Relaxed point defects in Ga3In2Na5O10 (C2/m)

Each is one defect in a periodic cell, named by the atoms that it adds and removes. Nearby atoms may have rearranged, and its site needn't be the most stable one. Unless it was free, the lattice is the bulk crystal's, which may come from another functional.

One interstitial H atom (Ga12HIn8Na20O40, charge +1), loosely relaxed in r2SCAN:
81
Lattice="-4.4595 -7.7105 5.374 4.4595 -7.7105 -5.374 10.701 0 -0.0019" pbc="T T T"
Ga 4.472 -7.711 -5.361
O 5.269 -9.244 -4.27
O 10.555 -9.165 -4.339
O 10.553 -6.258 -4.338
O 5.268 -6.178 -4.269
O 13.458 -7.711 -4.244
O 7.947 -7.711 -3.997
H 8.897 -7.706 -3.836
Na 6.229 -10.797 -2.679
Na 11.612 -10.795 -2.683
Na 3.567 -9.285 -2.682
Na 11.592 -7.711 -2.693
Na 3.566 -6.137 -2.682
Na 6.228 -4.625 -2.678
Na 11.612 -4.627 -2.681
Na 8.906 -9.433 -2.593
Na 6.161 -7.711 -2.607
Na 8.905 -5.987 -2.591
O 9.702 -7.71 -1.162
O 1.733 -12.221 -1.1
O 7.068 -12.25 -1.081
O 4.404 -10.924 -1.086
O 9.751 -10.923 -1.079
O 7.22 -9.266 -1.076
O 1.873 -9.248 -1.105
O 4.36 -7.711 -1.122
O 1.874 -6.174 -1.104
O 7.219 -6.156 -1.076
O 4.404 -4.498 -1.087
O 9.751 -4.499 -1.079
O 1.734 -3.201 -1.1
O 7.069 -3.173 -1.081
In 2.663 -13.811 -0.01
In 8.059 -13.833 -0.001
Ga 0.008 -12.342 0.005
Ga 5.353 -12.343 0.003
Ga 2.674 -10.781 -0.012
Ga 8.021 -10.794 0.023
In 5.348 -9.296 0.011
In 10.7 -9.286 -0.007
Ga 2.672 -7.711 -0.007
Ga 8.018 -7.711 -0.003
In 5.348 -6.127 0.012
In 10.7 -6.136 -0.006
Ga 2.675 -4.641 -0.012
Ga 8.022 -4.628 0.024
Ga 0.009 -3.08 0.005
Ga 5.354 -3.08 0.003
In 2.664 -1.61 -0.01
In 8.06 -1.589 -0.002
O 3.635 -12.251 1.09
O 8.973 -12.232 1.104
O 0.954 -10.909 1.085
O 6.297 -10.928 1.104
O 3.47 -9.258 1.086
O 8.826 -9.248 1.093
O 0.98 -7.712 1.127
O 6.335 -7.712 1.139
O 3.47 -6.165 1.086
O 8.825 -6.174 1.093
O 0.954 -4.513 1.085
O 6.297 -4.495 1.104
O 3.635 -3.171 1.09
O 8.974 -3.19 1.104
Na 1.794 -9.314 2.635
Na -0.919 -7.711 2.649
Na 1.794 -6.109 2.635
Na -0.884 -10.791 2.678
Na 4.461 -10.771 2.686
Na 7.145 -9.282 2.687
Na 4.493 -7.711 2.665
Na 7.144 -6.141 2.687
Na 4.46 -4.651 2.687
Na -0.884 -4.631 2.679
O 2.692 -7.711 4.127
O 0.083 -9.193 4.267
O 5.473 -9.245 4.284
O -2.717 -7.711 4.282
O 0.082 -6.229 4.267
O 5.472 -6.177 4.285
Ga 1.068 -7.711 5.098

One interstitial H atom (Ga12HIn8Na20O40, charge -1), loosely relaxed in r2SCAN:
81
Lattice="-4.4595 -7.7105 5.374 4.4595 -7.7105 -5.374 10.701 0 -0.0019" pbc="T T T"
Ga 4.474 -7.711 -5.322
O 5.272 -9.235 -4.258
O 10.607 -9.203 -4.301
O 10.6 -6.172 -4.283
O 8.129 -7.709 -4.239
O 13.461 -7.73 -4.202
O 5.304 -6.179 -4.207
Na 6.244 -10.811 -2.705
Na 11.616 -10.791 -2.682
Na 3.579 -9.275 -2.682
Na 8.935 -9.294 -2.716
Na 11.576 -7.713 -2.713
Na 8.904 -6.137 -2.687
Na 11.579 -4.63 -2.699
Na 6.246 -7.686 -2.628
Na 3.595 -6.144 -2.64
Na 6.237 -4.646 -2.643
O 7.254 -9.312 -1.163
O 9.7 -7.725 -1.16
O 1.791 -6.182 -1.213
O 7.112 -3.121 -1.198
O 7.08 -12.25 -1.094
O 1.738 -12.232 -1.078
O 4.401 -10.918 -1.11
O 9.77 -10.929 -1.087
O 1.876 -9.256 -1.114
O 4.379 -7.686 -1.094
O 7.202 -6.168 -1.065
O 4.415 -4.535 -1.065
O 9.737 -4.509 -1.121
O 1.726 -3.185 -1.106
O 9.946 -13.893 -0.938
Ga 2.645 -7.702 -0.051
In 2.681 -13.846 0.014
In 8.035 -13.847 0.029
Ga 0.012 -12.354 0.042
Ga 5.357 -12.351 -0.007
Ga 2.685 -10.794 0.009
Ga 8.031 -10.794 -0.001
In 5.362 -9.301 -0.039
In 10.698 -9.307 -0.015
Ga 8.033 -7.73 -0.035
In 10.69 -6.133 -0.022
Ga 2.649 -4.637 -0.047
Ga 8.029 -4.614 -0.045
Ga 5.371 -3.065 -0.048
Ga 10.693 -3.068 -0.003
In 2.684 -1.578 0.009
In 8.028 -1.578 -0.006
In 5.34 -6.126 0.247
O 3.204 -6.168 0.98
O 6.424 -4.32 0.995
O 3.64 -12.23 1.088
O 8.97 -12.222 1.12
O 0.962 -10.916 1.1
O 6.296 -10.93 1.074
O 3.469 -9.256 1.074
O 8.854 -9.292 1.086
O 6.472 -7.892 1.066
O 0.929 -7.736 1.112
O 8.832 -6.171 1.087
O 0.906 -4.492 1.065
O 3.625 -3.186 1.075
O 9.008 -3.167 1.077
H 5.273 -6.131 2.061
Na -0.872 -10.805 2.689
Na 4.466 -10.78 2.661
Na 1.786 -9.262 2.662
Na 7.152 -9.301 2.689
Na 4.423 -7.768 2.713
Na -0.91 -7.722 2.661
Na 7.138 -6.166 2.707
Na 1.748 -6.148 2.679
Na -0.912 -4.633 2.667
Na 4.389 -4.559 2.721
O 2.593 -7.691 4.234
O 0.093 -9.239 4.255
O 5.465 -9.235 4.287
O -2.752 -7.714 4.257
O 0.09 -6.18 4.268
Ga 0.898 -7.703 5.366

One interstitial H atom (Ga12HIn8Na20O40, charge +1), relaxed in HSE06:
81
Lattice="-4.4595 -7.7105 5.374 4.4595 -7.7105 -5.374 10.701 0 -0.0019" pbc="T T T"
Ga 4.471 -7.711 -5.357
O 5.269 -9.25 -4.284
O 10.562 -9.167 -4.347
O 13.454 -7.711 -4.258
O 10.56 -6.257 -4.347
O 5.268 -6.173 -4.284
O 7.937 -7.711 -4.01
H 8.889 -7.707 -3.843
Na 6.232 -10.801 -2.679
Na 11.609 -10.8 -2.68
Na 3.566 -9.281 -2.682
Na 11.589 -7.711 -2.694
Na 3.566 -6.141 -2.682
Na 6.231 -4.622 -2.679
Na 11.609 -4.622 -2.68
Na 8.905 -9.43 -2.595
Na 6.16 -7.711 -2.614
Na 8.905 -5.99 -2.594
O 7.07 -12.252 -1.071
O 1.735 -12.224 -1.088
O 4.408 -10.923 -1.076
O 9.749 -10.917 -1.071
O 7.216 -9.264 -1.067
O 1.87 -9.248 -1.093
O 4.368 -7.711 -1.11
O 9.706 -7.711 -1.148
O 1.87 -6.174 -1.094
O 7.217 -6.158 -1.067
O 4.408 -4.499 -1.076
O 9.749 -4.504 -1.071
O 1.734 -3.198 -1.088
O 7.07 -3.171 -1.071
In 2.668 -13.81 -0.009
In 8.056 -13.834 -0.001
Ga 0.004 -12.336 0.003
Ga 5.356 -12.343 0.006
Ga 2.676 -10.78 -0.012
Ga 8.02 -10.791 0.024
In 5.35 -9.297 0.01
In 10.697 -9.287 -0.008
Ga 2.676 -7.711 -0.01
Ga 8.021 -7.711 -0.004
In 5.35 -6.125 0.01
In 10.698 -6.135 -0.008
Ga 2.676 -4.641 -0.012
Ga 8.02 -4.631 0.024
Ga 0.005 -3.086 0.003
Ga 5.356 -3.079 0.006
In 2.668 -1.612 -0.009
In 8.056 -1.589 -0.001
O 3.637 -12.253 1.08
O 8.968 -12.236 1.093
O 0.954 -10.906 1.075
O 6.296 -10.923 1.095
O 3.476 -9.259 1.075
O 8.827 -9.248 1.086
O 0.98 -7.711 1.112
O 6.333 -7.711 1.125
O 3.476 -6.163 1.075
O 8.828 -6.174 1.087
O 0.954 -4.516 1.075
O 6.296 -4.499 1.095
O 3.637 -3.17 1.08
O 8.969 -3.187 1.093
Na 1.798 -9.311 2.634
Na 1.798 -6.112 2.634
Na -0.886 -10.799 2.677
Na 4.462 -10.774 2.687
Na 7.142 -9.278 2.689
Na -0.919 -7.711 2.651
Na 4.493 -7.711 2.667
Na 7.142 -6.144 2.69
Na -0.886 -4.624 2.678
Na 4.462 -4.648 2.688
O 2.695 -7.711 4.14
O 0.08 -9.19 4.277
O 5.47 -9.244 4.298
O -2.715 -7.711 4.298
O 0.081 -6.232 4.278
O 5.47 -6.178 4.298
Ga 1.072 -7.712 5.098

One interstitial H atom (Ga12HIn8Na20O40, charge -1), loosely relaxed in HSE06:
81
Lattice="-4.4595 -7.7105 5.374 4.4595 -7.7105 -5.374 10.701 0 -0.0019" pbc="T T T"
Ga 4.473 -7.711 -5.323
O 5.273 -9.233 -4.27
O 10.607 -9.202 -4.309
O 8.128 -7.707 -4.254
O 10.602 -6.171 -4.295
O 13.455 -7.731 -4.219
O 5.31 -6.179 -4.219
Na 6.24 -10.812 -2.707
Na 11.613 -10.797 -2.684
Na 3.576 -9.269 -2.68
Na 8.928 -9.286 -2.714
Na 11.573 -7.71 -2.709
Na 8.905 -6.142 -2.685
Na 11.581 -4.624 -2.701
Na 6.246 -7.684 -2.631
Na 3.594 -6.149 -2.643
Na 6.235 -4.647 -2.641
O 7.248 -9.313 -1.152
O 1.783 -6.181 -1.207
O 7.11 -3.118 -1.19
O 7.083 -12.252 -1.086
O 1.742 -12.234 -1.071
O 4.402 -10.911 -1.099
O 9.773 -10.924 -1.08
O 1.871 -9.255 -1.101
O 4.384 -7.682 -1.076
O 9.698 -7.726 -1.139
O 7.196 -6.169 -1.051
O 9.735 -4.515 -1.108
O 1.727 -3.184 -1.092
O 4.418 -4.544 -1.05
O 9.948 -13.893 -0.936
Ga 2.645 -7.701 -0.052
In 2.682 -13.846 0.011
In 8.036 -13.846 0.028
Ga 0.013 -12.354 0.038
Ga 5.359 -12.348 -0.008
Ga 2.684 -10.795 0.01
Ga 8.03 -10.792 -0.001
In 5.362 -9.302 -0.037
In 10.699 -9.307 -0.012
Ga 8.034 -7.729 -0.03
In 10.691 -6.134 -0.02
Ga 2.648 -4.635 -0.047
Ga 8.03 -4.615 -0.046
Ga 5.369 -3.066 -0.047
Ga 10.691 -3.07 0
In 2.684 -1.578 0.01
In 8.027 -1.579 -0.007
In 5.341 -6.127 0.235
O 3.212 -6.166 0.968
O 6.42 -4.328 0.984
O 3.639 -12.235 1.077
O 8.969 -12.223 1.105
O 0.96 -10.917 1.089
O 6.295 -10.926 1.065
O 3.472 -9.258 1.065
O 8.858 -9.295 1.079
O 6.469 -7.885 1.055
O 0.928 -7.735 1.102
O 8.837 -6.169 1.082
O 0.904 -4.495 1.056
O 3.622 -3.183 1.071
O 9.006 -3.162 1.069
H 5.271 -6.129 2.045
Na -0.874 -10.814 2.694
Na 4.462 -10.791 2.662
Na 1.783 -9.264 2.661
Na 7.156 -9.299 2.687
Na 4.427 -7.772 2.715
Na -0.909 -7.722 2.666
Na 1.755 -6.151 2.677
Na 7.144 -6.168 2.71
Na -0.908 -4.623 2.668
Na 4.39 -4.548 2.725
O 2.599 -7.692 4.245
O 0.091 -9.244 4.269
O 5.464 -9.238 4.294
O -2.748 -7.714 4.268
O 0.091 -6.177 4.278
Ga 0.899 -7.704 5.364

One interstitial H atom (Ga12HIn8Na20O40, atomic moments summing to 0.8 μB), relaxed in HSE06:
81
Lattice="-4.4595 -7.7105 5.374 4.4595 -7.7105 -5.374 10.701 0 -0.0019" pbc="T T T"
Ga 4.466 -7.711 -5.368
O 13.467 -7.711 -4.26
H 8.673 -7.712 -4.148
O 7.714 -7.711 -3.895
Na 6.247 -10.781 -2.684
Na 11.607 -10.807 -2.687
Na 3.548 -9.291 -2.682
Na 11.567 -7.711 -2.718
Na 3.548 -6.132 -2.682
Na 6.247 -4.642 -2.684
Na 11.607 -4.616 -2.687
Na 8.922 -9.349 -2.629
Na 6.057 -7.711 -2.577
Na 8.922 -6.074 -2.629
O 1.736 -12.223 -1.085
O 7.099 -12.217 -1.09
O 4.411 -10.893 -1.071
O 9.764 -10.903 -1.076
O 1.88 -9.246 -1.083
O 7.223 -9.25 -1.061
O 4.352 -7.711 -1.096
O 9.725 -7.711 -1.129
O 1.88 -6.177 -1.083
O 7.223 -6.173 -1.06
O 4.411 -4.53 -1.071
O 9.764 -4.52 -1.075
O 1.736 -3.2 -1.085
O 7.099 -3.206 -1.089
In 2.672 -13.827 -0.005
In 8.066 -13.818 0.003
Ga 0.013 -12.336 0.003
Ga 5.374 -12.336 0.006
Ga 2.686 -10.784 -0.003
Ga 8.03 -10.779 0.013
In 0.009 -9.284 0.002
In 5.354 -9.291 0.025
Ga 2.673 -7.711 0.004
Ga 8.028 -7.711 -0.005
In 0.009 -6.138 0.003
In 5.353 -6.132 0.025
Ga 2.686 -4.639 -0.003
Ga 8.03 -4.643 0.012
Ga 0.013 -3.087 0.003
Ga 5.373 -3.087 0.006
In 2.673 -1.596 -0.005
In 8.066 -1.605 0.003
O 0.778 -13.87 1.078
O 6.2 -13.82 1.078
O 3.635 -12.245 1.082
O 8.995 -12.21 1.085
O 0.967 -10.902 1.078
O 6.308 -10.892 1.094
O 3.48 -9.253 1.093
O 8.838 -9.242 1.087
O 0.99 -7.712 1.129
O 6.335 -7.711 1.137
O 3.48 -6.17 1.093
O 8.838 -6.181 1.087
O 0.967 -4.521 1.078
O 6.308 -4.53 1.094
O 3.634 -3.177 1.082
O 8.995 -3.213 1.086
O 0.778 -1.553 1.077
O 6.197 -1.6 1.078
Na -0.873 -10.805 2.686
Na 4.472 -10.801 2.688
Na 1.806 -9.323 2.651
Na 7.15 -9.279 2.687
Na -0.895 -7.712 2.669
Na 4.484 -7.712 2.679
Na 1.806 -6.101 2.651
Na 7.15 -6.144 2.687
Na -0.874 -4.618 2.686
Na 4.472 -4.622 2.688
O 0.091 -9.284 4.244
O 2.671 -7.712 4.169
O 0.091 -6.141 4.244
O 5.458 -9.248 4.276
O -2.729 -7.712 4.271
O 5.458 -6.175 4.276
Ga 1.055 -7.712 5.14
